Relaxed structures: P42/mnm SnO2(100) on Fm-3m PbS(100)

6 cells of SnO2(100) on 5 of PbS(100), with [001] along [01-3]; the film is strained by −1.1% and −2.2% in the plane and +2.0% along its normal. The learned potential PET-MAD placed the film on the substrate, for up to three pairs of terminations. DFT then relaxed up to 6 Å on each side of the interface, with the rest of the substrate held and the rest of the film rigid, and the same atoms of each slab alone.

The strained slab of P42/mnm SnO2(100) alone (96 O and 48 Sn atoms), relaxed in r2SCAN+rVV10:
144
Lattice="4.2033 8.4066 0 -8.4066 4.2033 0 0 0 33.6" pbc="T T F"
O -1.254 2.46 7.264
O -5.458 4.561 7.265
O 0.147 5.262 7.264
O -4.057 7.364 7.264
O 1.548 8.064 7.264
O -2.655 10.166 7.264
Sn -1.396 0.779 8.308
Sn -5.599 2.881 8.308
Sn 0.005 3.581 8.308
Sn -4.198 5.683 8.308
Sn 1.406 6.384 8.308
Sn -2.797 8.485 8.308
O 0.307 1.679 9.161
O -3.896 3.78 9.161
O 1.708 4.481 9.161
O -2.495 6.583 9.161
O 3.109 7.283 9.161
O -1.094 9.385 9.161
O -2.558 1.361 9.864
O -6.761 3.462 9.864
O -1.157 4.163 9.864
O -5.36 6.264 9.864
O 0.244 6.965 9.864
O -3.959 9.067 9.864
Sn -2.744 3.205 10.746
Sn -6.947 5.306 10.746
Sn -1.343 6.007 10.746
Sn -5.546 8.108 10.746
Sn 0.059 8.809 10.746
Sn -4.145 10.911 10.746
O -0.087 0.125 11.667
O -4.29 2.226 11.667
O 1.314 2.927 11.667
O -2.889 5.029 11.667
O 2.715 5.729 11.667
O -1.488 7.831 11.667
O -1.483 2.574 12.239
O -5.686 4.675 12.239
O -0.082 5.376 12.239
O -4.285 7.478 12.239
O 1.319 8.178 12.239
O -2.884 10.28 12.239
Sn -1.351 0.756 13.165
Sn -5.554 2.857 13.165
Sn 0.051 3.558 13.165
Sn -4.153 5.66 13.165
Sn 1.452 6.36 13.165
Sn -2.752 8.462 13.165
O 0.151 1.76 14.132
O -4.053 3.862 14.132
O 1.552 4.562 14.132
O -2.652 6.664 14.132
O 2.953 7.365 14.132
O -1.25 9.466 14.132
O -2.653 1.411 14.621
O -6.856 3.513 14.621
O -1.252 4.213 14.621
O -5.455 6.315 14.621
O 0.149 7.016 14.621
O -4.054 9.117 14.621
Sn -2.751 3.207 15.589
Sn -6.954 5.309 15.589
Sn -1.35 6.01 15.589
Sn -5.553 8.111 15.589
Sn 0.051 8.812 15.589
Sn -4.152 10.914 15.589
O -0.052 0.103 16.553
O -4.255 2.205 16.553
O 1.349 2.905 16.553
O -2.854 5.007 16.553
O 2.75 5.708 16.553
O -1.453 7.809 16.553
O -1.452 2.554 17.047
O -5.655 4.655 17.047
O -0.051 5.356 17.047
O -4.254 7.458 17.047
O 1.35 8.158 17.047
O -2.853 10.26 17.047
Sn -1.351 0.756 18.012
Sn -5.554 2.857 18.012
Sn 0.051 3.558 18.012
Sn -4.153 5.66 18.012
Sn 1.452 6.36 18.012
Sn -2.752 8.462 18.012
O 0.151 1.76 18.979
O -4.053 3.862 18.979
O 1.552 4.562 18.979
O -2.652 6.664 18.979
O 2.953 7.365 18.979
O -1.25 9.466 18.979
O -2.653 1.411 19.468
O -6.856 3.513 19.468
O -1.252 4.213 19.468
O -5.455 6.315 19.468
O 0.149 7.016 19.468
O -4.054 9.117 19.468
Sn -2.751 3.207 20.436
Sn -6.954 5.309 20.436
Sn -1.35 6.01 20.436
Sn -5.553 8.111 20.436
Sn 0.051 8.812 20.436
Sn -4.152 10.914 20.436
O -0.08 0.122 21.361
O -4.284 2.223 21.361
O 1.321 2.924 21.361
O -2.882 5.026 21.361
O 2.722 5.726 21.361
O -1.481 7.828 21.361
O -1.488 2.575 21.938
O -5.691 4.677 21.938
O -0.087 5.377 21.938
O -4.29 7.479 21.938
O 1.314 8.179 21.938
O -2.889 10.281 21.938
Sn -1.341 0.75 22.857
Sn -5.544 2.852 22.857
Sn 0.06 3.552 22.857
Sn -4.143 5.654 22.857
Sn 1.461 6.354 22.857
Sn -2.742 8.456 22.857
O 0.242 1.71 23.742
O -3.961 3.812 23.742
O 1.643 4.513 23.742
O -2.56 6.614 23.742
O 3.044 7.315 23.742
O -1.159 9.417 23.742
O -2.498 1.33 24.442
O -6.701 3.431 24.442
O -1.097 4.132 24.442
O -5.3 6.234 24.442
O 0.304 6.934 24.442
O -3.899 9.036 24.442
Sn -2.792 3.229 25.298
Sn -6.996 5.331 25.298
Sn -1.391 6.031 25.298
Sn -5.595 8.133 25.298
Sn 0.01 8.833 25.298
Sn -4.194 10.935 25.298
O -4.045 2.105 26.345
O -8.249 4.206 26.345
O -2.644 4.907 26.345
O -6.848 7.008 26.345
O -1.243 7.709 26.345
O -5.447 9.811 26.345
